Relaxed structures from a DFT study of F on O's site in amorphous In-Ga-Zn oxide (In:Ga:Zn = 3:1:1)

They can include metastable forms and reference structures, such as a clean host or a free molecule. Learned potentials proposed many of the starting structures, and made any amorphous part.

A periodic cell (FGa14In42O97Zn14, charge +1), relaxed in r2SCAN:
168
Lattice="12.9138 0 0 0 12.9138 0 0 0 12.9138" pbc="T T T"
In 4.999 7.328 0.038
In 4.874 10.652 0.16
O 3.778 12.475 0.229
O 11.227 1.778 0.302
Ga 9.336 1.439 0.409
O 4.075 2.443 0.407
Ga 5.148 0.8 0.458
O 1.09 5.879 0.611
O 8.764 9.695 0.584
In 2.01 2.474 0.714
O 11.683 8.359 0.687
Zn 2.386 9.054 0.98
In 0.07 12.716 0.958
O 11.265 4.745 1.099
O 8.547 6.107 1.088
O 5.958 5.217 1.182
O 1.102 10.809 1.233
Ga 2.789 5.831 1.278
O 6.367 11.809 1.31
O 6.205 8.392 1.509
O 6.153 1.583 1.749
Ga 11.844 2.847 1.696
O 3.636 7.36 1.714
Ga 12.549 9.688 1.741
O 11.383 11.325 1.668
In 12.466 6.636 1.765
O 1.818 0.652 2.003
O 3.808 10.145 1.979
O 0.661 3.204 2.115
In 5.185 3.476 2.094
O 8.973 1.153 2.174
O 3.147 4.295 2.193
O 1.046 8.311 2.164
In 7.473 10.089 2.195
Ga 7.321 0.246 2.469
In 2.775 11.815 2.495
In 9.734 5.082 2.624
In 7.057 6.596 2.585
O 12.05 0.926 2.674
In 4.66 8.604 3.143
O 8.41 11.689 3.122
F 10.753 3.244 3.199
In 10.322 12.599 3.181
O 8.319 8.413 3.343
O 11.026 6.546 3.474
O 11.976 9.285 3.471
O 7.953 4.98 3.586
O 0.816 6.051 3.648
In 0.836 0.923 3.889
In 1.925 4.137 3.905
Ga 1.44 7.824 3.908
O 6.04 10.006 3.986
O 5.315 3.344 4.099
O 5.828 7.132 4.127
In 10.22 8.508 4.147
O 1.142 11.64 4.094
O 6.679 0.638 4.26
O 3.846 12.425 4.322
O 3.172 7.905 4.442
O 2.465 2.123 4.509
Zn 4.488 1.645 4.64
O 10.837 11.123 4.728
O 10.008 0.905 4.949
Ga 12.636 10.479 4.86
Zn 6.821 4.254 5.001
In 5.877 11.802 5.013
Zn 8.186 1.435 5.167
O 0.198 3.696 5.188
In 12.182 5.621 5.161
O 0.682 8.764 5.303
In 7.311 8.842 5.312
In 11.269 2.468 5.548
O 10.474 4.489 5.57
In 4.372 6.618 5.61
O 2.964 4.85 5.669
In 2.42 11.561 5.85
O 0.021 1.156 5.889
O 9.248 8.254 5.969
O 8.069 3.16 6.134
O 7.674 10.932 6.123
Zn 1.459 2.472 6.246
In 9.707 11.818 6.304
O 5.753 5.231 6.395
O 5.073 1.873 6.513
O 5.821 8.11 6.62
O 0.181 11.095 6.563
O 0.32 6.451 6.731
O 2.875 9.771 6.684
Ga 1.647 8.364 6.872
O 4.921 11.745 6.888
In 4.335 3.843 7.141
Ga 9.487 4.338 7.138
O 8.29 0.493 7.164
Zn 1.846 5.322 7.284
O 3.04 7.125 7.277
O 2.151 12.779 7.473
In 6.949 2.16 7.638
O 2.692 2.518 7.634
Zn 6.783 6.629 7.611
In 4.679 9.642 7.597
O 10.853 0.022 7.695
O 10.649 2.761 7.665
In 0.058 0.044 7.792
O 10.355 10.357 7.808
O 8.223 5.364 7.944
Zn 9.448 8.696 7.912
In 3.967 0.662 7.956
Zn 12.308 9.945 7.988
In 7.021 11.842 8.047
O 0.661 8.577 8.418
Ga 9.711 1.265 8.509
O 10.826 5.17 8.501
O 3.249 4.87 8.732
In 12.525 6.625 8.746
O 5.892 0.57 8.844
O 5.687 3.379 8.775
O 0.553 4.541 8.831
O 6.264 10.126 8.771
Ga 11.841 3.604 9.001
Ga 3.72 6.717 9.047
O 8.025 7.893 8.966
O 8.361 2.331 9.212
O 10.892 7.864 9.178
O 0.113 1.89 9.28
O 5.579 6.521 9.279
O 12.548 11.471 9.333
O 4.134 8.68 9.423
In 2.014 3.027 9.542
In 9.331 6.338 9.587
In 10.401 11.564 9.62
O 8.344 11.863 9.677
Zn 6.485 4.864 9.751
O 3.464 1.421 10.13
In 6.326 8.568 10.104
O 10.415 0.754 10.207
O 2.252 7.052 10.16
In 5.56 1.97 10.39
In 2.447 9.139 10.555
Zn 9.175 3.137 10.726
O 8.213 4.924 10.726
O 11.189 3.49 10.805
O 2.192 11.31 10.791
O 12.475 6.261 10.989
Ga 0.371 11.107 10.988
O 10.435 10.027 11.099
In 12.089 1.419 11.212
In 11.582 8.247 11.323
O 5.838 3.796 11.444
O 0.49 9.302 11.368
Zn 2.722 0.127 11.455
In 1.506 5.716 11.476
In 7.414 11.941 11.495
O 2.1 3.697 11.577
O 6.29 10.215 11.646
O 9.984 6.828 11.654
O 6.117 0.618 11.82
O 6.742 7.285 11.805
Zn 4.051 4.003 11.984
Zn 11.136 5.128 12.004
O 12.131 12.146 12.009
O 1.066 1.111 12.299
O 3.639 8.994 12.371
O 3.597 5.809 12.462
O 8.637 2.954 12.61
O 9.011 12.66 12.626
In 7.424 4.685 12.66
In 8.552 7.83 12.766
In 10.273 11.021 12.873

A periodic cell (FGa14In42O97Zn14, charge +1), relaxed in HSE06:
168
Lattice="12.9138 0 0 0 12.9138 0 0 0 12.9138" pbc="T T T"
In 4.977 7.391 0.031
In 4.882 10.69 0.18
O 3.805 12.501 0.169
O 11.211 1.785 0.286
Ga 5.131 0.843 0.431
Ga 9.331 1.415 0.396
O 4.05 2.468 0.43
O 1.119 5.902 0.607
O 8.779 9.639 0.59
In 1.999 2.427 0.694
O 11.7 8.339 0.697
Zn 2.376 9.075 1.024
In 0.074 12.678 0.96
O 11.283 4.761 1.079
O 8.525 6.088 1.068
O 5.983 5.151 1.202
Ga 2.81 5.845 1.291
O 1.084 10.786 1.285
O 6.386 11.764 1.333
O 6.205 8.375 1.522
Ga 11.853 2.841 1.669
O 3.61 7.407 1.702
O 11.369 11.313 1.657
O 6.11 1.552 1.77
In 12.489 6.625 1.755
Ga 12.512 9.671 1.782
O 1.818 0.609 2.003
O 3.817 10.172 2
O 8.95 1.12 2.149
O 0.675 3.193 2.065
In 5.173 3.462 2.122
O 3.174 4.343 2.243
O 1.012 8.311 2.208
In 7.495 10.062 2.196
Ga 7.307 0.209 2.466
O 12.059 0.918 2.645
In 9.733 5.076 2.57
In 7.042 6.572 2.579
In 2.742 11.784 2.568
F 10.742 3.248 3.141
In 4.665 8.601 3.146
O 8.431 11.664 3.107
In 10.318 12.617 3.181
O 8.3 8.385 3.367
O 11.037 6.498 3.459
O 11.898 9.305 3.514
O 7.995 5.012 3.595
O 0.82 6.037 3.653
In 0.819 0.928 3.878
In 1.941 4.132 3.911
Ga 1.439 7.807 3.931
O 6.049 9.99 4.002
O 5.347 3.321 4.108
O 5.754 7.057 4.067
In 10.206 8.383 4.135
O 1.134 11.651 4.122
O 6.68 0.598 4.26
O 3.171 7.918 4.448
O 3.828 12.391 4.364
O 2.462 2.108 4.484
Zn 4.494 1.649 4.662
O 10.909 11.27 4.753
O 9.992 0.955 4.925
Ga 12.622 10.492 4.879
Zn 6.834 4.274 5.003
In 5.863 11.786 5.013
O 0.204 3.654 5.14
In 12.193 5.563 5.142
Zn 8.168 1.442 5.169
O 0.687 8.771 5.306
In 7.349 8.896 5.333
In 11.273 2.446 5.579
O 10.498 4.456 5.595
In 4.366 6.612 5.595
O 2.967 4.844 5.67
O 0.029 1.146 5.889
In 2.397 11.564 5.874
O 9.263 8.268 5.967
O 7.697 10.951 6.118
Zn 1.481 2.444 6.231
O 8.056 3.164 6.152
In 9.713 11.828 6.308
O 5.739 5.24 6.396
O 5.069 1.885 6.535
O 5.84 8.119 6.574
O 0.206 11.082 6.584
O 0.283 6.403 6.714
O 2.891 9.795 6.703
Ga 1.662 8.396 6.872
O 4.961 11.748 6.903
O 8.289 0.498 7.17
In 4.337 3.859 7.158
Ga 9.492 4.33 7.15
Zn 1.848 5.342 7.276
O 3.041 7.143 7.266
O 2.155 12.809 7.468
O 2.693 2.54 7.639
Zn 6.779 6.632 7.605
In 4.704 9.637 7.579
O 10.858 0.034 7.677
In 6.953 2.168 7.653
O 10.659 2.758 7.68
In 0.054 0.033 7.79
O 10.35 10.369 7.813
O 8.24 5.382 7.934
Zn 9.456 8.695 7.923
In 3.97 0.679 7.954
Zn 12.307 9.939 8.001
In 7.016 11.855 8.04
O 0.634 8.533 8.386
Ga 9.717 1.261 8.509
O 10.81 5.157 8.53
O 3.243 4.897 8.721
In 12.491 6.607 8.714
O 6.308 10.106 8.721
O 5.887 0.579 8.848
O 5.694 3.387 8.777
O 0.542 4.538 8.829
Ga 11.842 3.597 9.016
Ga 3.723 6.74 9.038
O 8.03 7.895 8.984
O 8.377 2.337 9.205
O 10.886 7.85 9.178
O 0.116 1.889 9.298
O 5.576 6.543 9.265
O 12.533 11.476 9.329
O 4.143 8.717 9.411
In 2.001 3.041 9.535
In 9.316 6.337 9.589
In 10.39 11.557 9.621
O 8.339 11.868 9.666
Zn 6.458 4.885 9.774
O 3.462 1.433 10.116
In 6.33 8.6 10.095
O 10.428 0.731 10.194
O 2.321 7.081 10.215
In 5.539 1.981 10.377
In 2.481 9.162 10.584
Zn 9.167 3.158 10.722
O 11.184 3.481 10.808
O 8.191 4.943 10.751
O 2.17 11.304 10.771
O 12.496 6.27 10.974
Ga 0.352 11.092 10.977
O 10.471 10.037 11.105
In 12.082 1.401 11.213
In 11.592 8.242 11.316
O 0.494 9.293 11.338
Zn 2.72 0.115 11.423
O 5.819 3.788 11.44
In 1.521 5.739 11.477
In 7.399 11.979 11.467
O 2.106 3.723 11.554
O 9.992 6.837 11.642
O 6.261 10.278 11.622
O 6.147 0.676 11.824
O 6.708 7.356 11.799
Zn 4.043 4.024 12.007
Zn 11.158 5.135 11.983
O 12.144 12.14 12.017
O 1.059 1.099 12.292
O 3.643 9.044 12.395
O 3.628 5.83 12.491
O 8.625 2.928 12.603
O 9.009 12.638 12.602
In 7.407 4.627 12.673
In 8.538 7.795 12.746
In 10.251 10.999 12.881

A periodic cell (FGa14In42O97Zn14, charge -1), relaxed in r2SCAN:
168
Lattice="12.9138 0 0 0 12.9138 0 0 0 12.9138" pbc="T T T"
O 8.376 9.889 0.095
O 3.656 12.534 0.113
O 11.304 1.815 0.31
Ga 5.202 0.628 0.438
Ga 9.412 1.501 0.427
O 4.18 2.37 0.443
O 1.153 5.973 0.627
In 2.114 2.352 0.745
O 11.44 4.848 0.82
O 8.431 6.428 0.764
O 11.603 8.351 0.754
O 6.137 11.644 0.815
Zn 2.155 8.992 0.92
In 0.044 12.713 0.987
O 6.165 5.043 1.297
Ga 11.908 3.181 1.44
Ga 2.805 5.762 1.375
O 6.077 8.465 1.412
O 0.948 10.786 1.38
In 12.388 6.559 1.722
O 3.453 7.423 1.656
O 11.235 11.195 1.667
O 3.67 10.118 1.84
O 6.088 1.377 1.87
Ga 12.366 9.637 1.936
O 0.707 3.139 2.041
In 7.269 10.207 1.95
O 1.822 0.596 2.078
In 5.263 3.394 2.11
O 3.194 4.217 2.231
O 9.176 1.279 2.258
O 0.852 8.32 2.261
In 7.198 6.754 2.412
In 2.687 11.724 2.53
Ga 7.496 0.613 2.714
O 12.053 0.656 2.716
O 8.232 11.819 2.878
In 4.616 8.621 3.035
F 11.024 3.359 3.07
In 10.276 12.47 3.059
O 8.294 8.856 3.197
O 11.214 6.386 3.529
O 8.032 3.532 3.606
In 9.63 4.813 3.747
O 0.986 5.975 3.656
O 5.593 6.872 3.709
O 11.608 9.393 3.676
In 1.941 4.008 3.909
Ga 1.465 7.77 3.903
O 5.903 10.133 3.92
In 0.741 0.81 3.962
O 5.13 3.199 4.112
O 8.467 6.437 4.055
In 9.986 8.047 4.148
O 3.987 12.482 4.247
O 1.214 11.552 4.309
O 3.183 7.986 4.426
O 7.099 0.815 4.53
O 2.352 1.998 4.577
Zn 4.283 1.579 4.66
Zn 8.66 2.086 4.8
Zn 6.712 4.08 4.9
O 10.981 11.737 4.853
Ga 12.569 10.4 4.976
In 6.032 11.975 4.996
In 7.322 9.036 5.126
In 12.377 5.573 5.22
O 0.328 3.703 5.293
O 0.657 8.687 5.282
In 4.358 6.489 5.362
O 3.041 4.759 5.638
O 10.506 4.742 5.662
In 10.987 1.687 5.845
In 2.778 11.57 5.817
O 0.056 1.019 5.993
O 7.649 11.033 6.044
O 9.137 8.553 6.055
O 5.756 5.112 6.225
Zn 1.357 2.441 6.338
O 5.87 7.967 6.254
O 8.127 3.295 6.372
In 9.656 11.644 6.414
O 5.027 1.714 6.511
O 2.879 9.739 6.643
O 0.475 6.499 6.793
Ga 1.672 8.326 6.843
O 12.686 10.733 6.764
O 4.927 11.596 6.82
In 4.377 3.735 7.11
Ga 9.537 4.419 7.195
Zn 1.936 5.248 7.224
Zn 6.76 6.459 7.239
O 3.162 7.105 7.155
In 4.782 9.441 7.321
O 8.359 0.327 7.434
O 10.893 0.164 7.509
In 6.966 1.96 7.468
O 2.158 12.61 7.481
O 2.691 2.448 7.637
O 10.528 2.778 7.834
O 8.425 5.78 7.822
In 0.055 12.611 7.761
Zn 8.724 8.958 8.02
O 10.023 10.379 8.019
In 3.897 0.643 8.095
Zn 12.062 9.578 8.24
O 6.718 9.657 8.241
In 7.003 11.711 8.236
O 10.928 5.194 8.54
O 0.948 8.566 8.548
Ga 9.644 1.209 8.622
O 5.839 3.34 8.652
O 3.337 4.822 8.653
O 5.868 0.455 8.815
O 0.615 4.46 8.765
In 12.715 6.555 8.811
Ga 3.821 6.663 8.893
Ga 11.889 3.541 8.995
O 5.702 6.543 8.989
O 11.23 7.989 9.158
O 4.188 8.741 9.221
O 0.131 1.869 9.339
O 8.188 2.169 9.422
O 12.417 11.317 9.392
In 9.508 6.479 9.522
In 2.05 2.98 9.563
Zn 6.523 4.91 9.688
O 8.322 8.192 9.835
In 10.27 11.46 9.795
In 6.21 8.565 10.022
O 8.199 11.661 9.957
O 3.519 1.426 10.104
O 10.44 0.623 10.192
O 2.522 6.955 10.184
In 6.066 1.969 10.327
In 2.364 9.091 10.265
O 8.281 5.003 10.611
Zn 9.181 3.219 10.704
O 2.16 11.312 10.71
O 11.186 3.437 10.768
O 12.691 6.239 10.965
Ga 0.357 11.069 11.027
In 12.107 1.379 11.214
O 10.544 9.926 11.19
O 5.853 10.31 11.207
Zn 2.697 0.167 11.353
O 5.942 3.841 11.355
In 11.73 8.193 11.421
In 1.702 5.694 11.547
O 0.584 9.28 11.461
O 2.195 3.647 11.578
O 10.151 6.8 11.553
O 6.474 7.257 11.688
O 6.221 0.638 11.833
Zn 11.242 5.125 11.846
In 7.319 11.724 11.832
Zn 4.17 3.863 11.985
O 12.125 12.131 12.042
In 8.464 7.938 12.208
O 3.389 8.91 12.243
O 1.077 1.078 12.314
O 8.652 2.966 12.586
In 7.522 4.787 12.633
O 3.694 5.654 12.591
O 9.046 12.708 12.724
In 4.501 10.63 12.755
In 4.84 7.399 12.904
In 10.204 10.984 12.872

A periodic cell (FGa14In42O97Zn14, charge -1), relaxed in HSE06:
168
Lattice="12.9138 0 0 0 12.9138 0 0 0 12.9138" pbc="T T T"
O 8.393 9.858 0.075
O 3.684 12.547 0.055
O 11.295 1.836 0.303
Ga 5.201 0.644 0.415
Ga 9.417 1.489 0.435
O 4.159 2.376 0.466
O 1.178 5.982 0.635
O 8.378 6.412 0.725
In 2.11 2.304 0.752
O 11.477 4.865 0.814
O 11.633 8.323 0.752
O 6.162 11.63 0.808
Zn 2.167 9.007 0.951
In 0.067 12.676 0.979
O 6.198 4.974 1.334
Ga 11.924 3.194 1.42
Ga 2.827 5.769 1.381
O 6.08 8.452 1.412
O 0.946 10.768 1.414
O 11.224 11.16 1.646
In 12.415 6.555 1.735
O 3.465 7.44 1.651
O 6.093 1.362 1.851
Ga 12.358 9.614 1.936
O 3.683 10.141 1.861
In 7.291 10.179 1.927
O 0.719 3.115 2.023
O 1.837 0.551 2.08
In 5.246 3.366 2.125
O 9.176 1.247 2.258
O 3.211 4.25 2.274
O 0.857 8.312 2.278
In 7.177 6.717 2.392
In 2.66 11.685 2.605
Ga 7.493 0.57 2.688
O 12.07 0.598 2.696
O 8.253 11.793 2.831
F 11.027 3.363 3.044
In 4.633 8.62 3.031
In 10.284 12.436 3.043
O 8.3 8.868 3.207
O 11.231 6.384 3.542
O 8.052 3.532 3.632
O 0.994 5.975 3.666
O 5.61 6.885 3.719
O 11.61 9.38 3.68
In 9.642 4.799 3.778
In 0.737 0.811 3.945
In 1.96 4.024 3.929
Ga 1.48 7.763 3.912
O 5.909 10.128 3.921
O 8.494 6.431 3.978
O 5.142 3.16 4.113
In 9.977 8.034 4.134
O 1.22 11.556 4.338
O 3.979 12.467 4.276
O 3.202 7.981 4.413
O 7.095 0.764 4.501
O 2.336 1.998 4.56
Zn 4.266 1.569 4.689
Zn 8.641 2.062 4.793
O 10.959 11.719 4.847
Zn 6.704 4.056 4.909
Ga 12.57 10.382 4.969
In 6.031 11.949 5.001
In 7.325 9.037 5.115
In 12.382 5.573 5.22
O 0.352 3.725 5.293
O 0.683 8.689 5.282
In 4.37 6.503 5.367
O 3.059 4.776 5.642
O 10.511 4.758 5.678
In 2.795 11.578 5.845
In 10.978 1.671 5.85
O 0.045 1.012 5.973
O 9.118 8.514 6.038
O 7.657 11.028 6.04
O 5.75 5.115 6.223
Zn 1.354 2.424 6.327
O 5.876 7.983 6.26
O 8.122 3.276 6.383
In 9.641 11.655 6.408
O 5.013 1.74 6.538
O 2.89 9.748 6.646
O 0.455 6.502 6.793
O 12.675 10.704 6.754
O 4.941 11.591 6.819
Ga 1.678 8.34 6.853
In 4.374 3.762 7.135
Ga 9.535 4.409 7.202
Zn 1.935 5.268 7.219
O 3.159 7.117 7.157
Zn 6.752 6.453 7.251
In 4.79 9.449 7.321
O 8.349 0.335 7.444
O 10.892 0.162 7.495
In 6.954 1.969 7.479
O 2.152 12.644 7.468
O 2.676 2.488 7.641
In 0.044 12.566 7.708
O 10.532 2.779 7.84
O 8.418 5.758 7.836
Zn 8.713 8.969 8.005
O 10.007 10.394 8.006
In 3.877 0.693 8.115
O 6.712 9.689 8.248
In 6.992 11.733 8.246
Zn 12.058 9.566 8.251
Ga 9.648 1.216 8.616
O 10.911 5.193 8.562
O 0.954 8.55 8.554
O 5.841 3.345 8.666
O 3.331 4.85 8.654
O 5.854 0.473 8.819
O 0.601 4.483 8.763
In 12.689 6.55 8.802
Ga 3.819 6.684 8.897
Ga 11.886 3.55 9.017
O 5.695 6.557 8.989
O 11.222 7.983 9.153
O 4.186 8.767 9.214
O 0.117 1.923 9.39
O 8.196 2.176 9.425
O 12.4 11.329 9.364
In 9.49 6.476 9.525
In 2.025 3.002 9.566
Zn 6.507 4.929 9.713
O 8.307 8.183 9.819
In 10.257 11.464 9.778
In 6.202 8.603 10.015
O 8.194 11.671 9.958
O 3.46 1.432 10.085
O 10.451 0.617 10.172
O 2.584 6.983 10.242
In 6.135 1.981 10.328
In 2.365 9.104 10.272
O 8.265 5.014 10.64
Zn 9.184 3.237 10.711
O 2.126 11.305 10.672
O 11.171 3.454 10.782
O 12.708 6.259 10.959
Ga 0.328 11.064 10.996
In 12.095 1.38 11.225
O 10.589 9.961 11.177
O 5.85 10.332 11.212
Zn 2.678 0.149 11.324
O 5.938 3.827 11.367
In 11.725 8.198 11.416
O 0.568 9.283 11.431
O 10.145 6.821 11.542
O 2.199 3.679 11.562
In 1.711 5.716 11.557
O 6.433 7.315 11.67
O 6.235 0.65 11.825
Zn 11.256 5.152 11.844
In 7.317 11.731 11.828
Zn 4.16 3.865 11.993
O 12.139 12.141 12.04
In 8.43 7.911 12.189
O 1.069 1.074 12.326
O 3.386 8.958 12.258
O 8.638 2.937 12.585
O 3.72 5.663 12.613
In 7.515 4.735 12.655
O 9.051 12.701 12.711
In 4.515 10.651 12.771
In 4.812 7.441 12.882
In 10.194 10.98 12.858

A periodic cell (Ga14In42O98Zn14), relaxed in r2SCAN:
168
Lattice="12.9138 0 0 0 12.9138 0 0 0 12.9138" pbc="T T T"
O 9.029 12.76 0.017
In 4.96 7.333 0.054
O 3.688 12.493 0.242
Ga 5.037 0.886 0.324
O 8.535 9.861 0.315
O 4.053 2.48 0.362
Ga 9.39 1.581 0.545
O 11.298 1.851 0.453
O 1.142 6.063 0.613
In 2.023 2.509 0.767
O 11.58 8.448 0.786
O 11.392 4.927 0.901
O 8.519 6.219 1.034
Zn 2.223 8.975 0.996
In 0.018 12.786 1.033
O 6.356 11.764 1.141
O 5.984 5.231 1.172
Ga 2.815 5.788 1.298
O 0.997 10.844 1.384
O 6.186 8.376 1.496
O 6.106 1.551 1.636
Ga 11.823 3.252 1.633
In 12.399 6.636 1.732
O 3.491 7.414 1.707
O 11.272 11.346 1.677
Ga 12.384 9.754 1.945
O 3.759 10.093 1.884
O 1.783 0.663 2.088
O 0.668 3.252 2.114
In 5.349 3.498 2.135
In 7.379 10.113 2.114
O 3.182 4.241 2.156
O 8.872 1.284 2.31
O 0.84 8.377 2.324
In 2.829 11.837 2.33
Ga 7.226 0.225 2.358
In 7.21 6.663 2.626
O 12.083 0.63 2.912
O 8.363 11.715 3.018
In 10.204 12.669 3.05
In 4.677 8.575 3.109
O 10.872 3.206 3.208
O 8.267 8.707 3.349
O 7.72 3.751 3.372
In 9.588 4.762 3.517
O 11.275 6.448 3.58
O 1.026 5.971 3.701
O 11.539 9.615 3.681
O 5.543 6.759 3.799
In 2.017 4.023 3.905
Ga 1.538 7.74 3.903
In 0.876 0.675 4.041
O 5.96 10.059 3.986
O 6.659 0.719 4.132
O 5.006 3.323 4.119
O 3.892 12.469 4.125
O 8.561 6.33 4.222
In 10.035 8.037 4.185
Zn 8.206 1.993 4.27
O 1.155 11.458 4.389
O 3.209 8.022 4.508
Zn 4.392 1.551 4.564
O 2.385 2.017 4.588
O 9.936 0.746 4.948
Zn 6.62 4.232 4.909
Ga 12.711 10.234 4.98
In 5.965 11.918 5.02
In 11.339 2.411 5.17
In 12.374 5.612 5.227
O 0.249 3.685 5.254
O 0.652 8.61 5.316
In 7.424 9.145 5.353
In 4.376 6.529 5.514
O 10.514 4.437 5.58
O 2.965 4.776 5.716
In 2.78 11.55 5.774
O 12.853 1.124 5.954
O 8.057 3.074 6.049
O 9.321 8.563 6.052
O 7.674 11.167 6.058
Zn 1.401 2.437 6.305
O 5.758 5.175 6.356
O 5.906 8.078 6.41
In 9.82 12.037 6.42
O 4.993 1.715 6.453
O 11.883 10.891 6.456
O 2.8 9.745 6.712
O 4.715 11.658 6.709
O 0.457 6.483 6.84
Ga 1.713 8.253 6.869
Ga 9.301 4.191 6.982
In 4.343 3.733 7.111
O 3.164 7.086 7.235
In 6.917 1.913 7.404
Zn 1.88 5.214 7.36
O 2.067 12.649 7.398
O 8.433 0.474 7.475
Zn 6.812 6.614 7.473
In 4.691 9.543 7.465
O 2.675 2.432 7.653
O 10.925 0.193 7.896
O 10.481 2.96 7.895
O 8.277 5.377 7.868
In 0.077 0.13 7.953
In 3.91 0.581 8.035
Zn 9.447 8.86 7.982
Zn 12.195 9.822 8.135
O 9.486 10.767 8.074
In 7.375 11.699 8.343
O 0.887 8.7 8.473
O 5.791 3.27 8.606
O 10.981 5.525 8.619
O 6.338 9.998 8.557
O 5.912 0.384 8.717
Ga 9.663 1.398 8.667
O 3.308 4.794 8.734
O 0.571 4.442 8.831
In 12.666 6.812 8.849
Ga 11.737 3.863 9.023
Ga 3.781 6.648 9.001
O 8.078 7.91 8.998
O 11.147 8.339 8.987
O 5.644 6.472 9.164
O 12.485 11.404 9.326
O 0.261 1.71 9.438
O 8.127 2.265 9.425
O 4.153 8.644 9.36
In 9.297 6.346 9.536
In 2.042 2.959 9.585
Zn 6.522 4.776 9.651
In 10.338 11.725 9.76
O 2.239 6.968 10.045
In 6.291 8.552 10.05
O 3.54 1.388 10.099
O 8.286 11.888 10.206
In 6.019 1.877 10.256
O 10.355 0.913 10.381
In 2.371 9.105 10.379
O 8.246 4.938 10.699
Zn 9.179 3.127 10.792
O 11.195 3.58 10.813
O 2.177 11.335 10.762
O 12.54 6.405 11
Ga 0.357 11.135 11.005
O 10.518 10.102 11.122
In 12.122 1.514 11.291
O 5.909 3.744 11.35
Zn 2.668 0.192 11.385
In 11.605 8.347 11.41
O 0.521 9.335 11.412
In 1.564 5.736 11.508
O 9.983 6.974 11.523
O 6.058 10.18 11.541
O 2.105 3.712 11.584
O 6.046 0.526 11.778
O 6.67 7.295 11.756
Zn 4.119 3.95 11.904
Zn 11.142 5.26 11.925
In 7.35 11.79 11.997
O 12.143 12.205 12.031
O 3.437 8.899 12.304
O 1.083 1.136 12.368
O 3.636 5.761 12.467
O 8.661 3.022 12.669
In 7.453 4.764 12.66
In 8.485 7.876 12.7
In 4.601 10.606 12.879
In 10.252 11.079 12.863
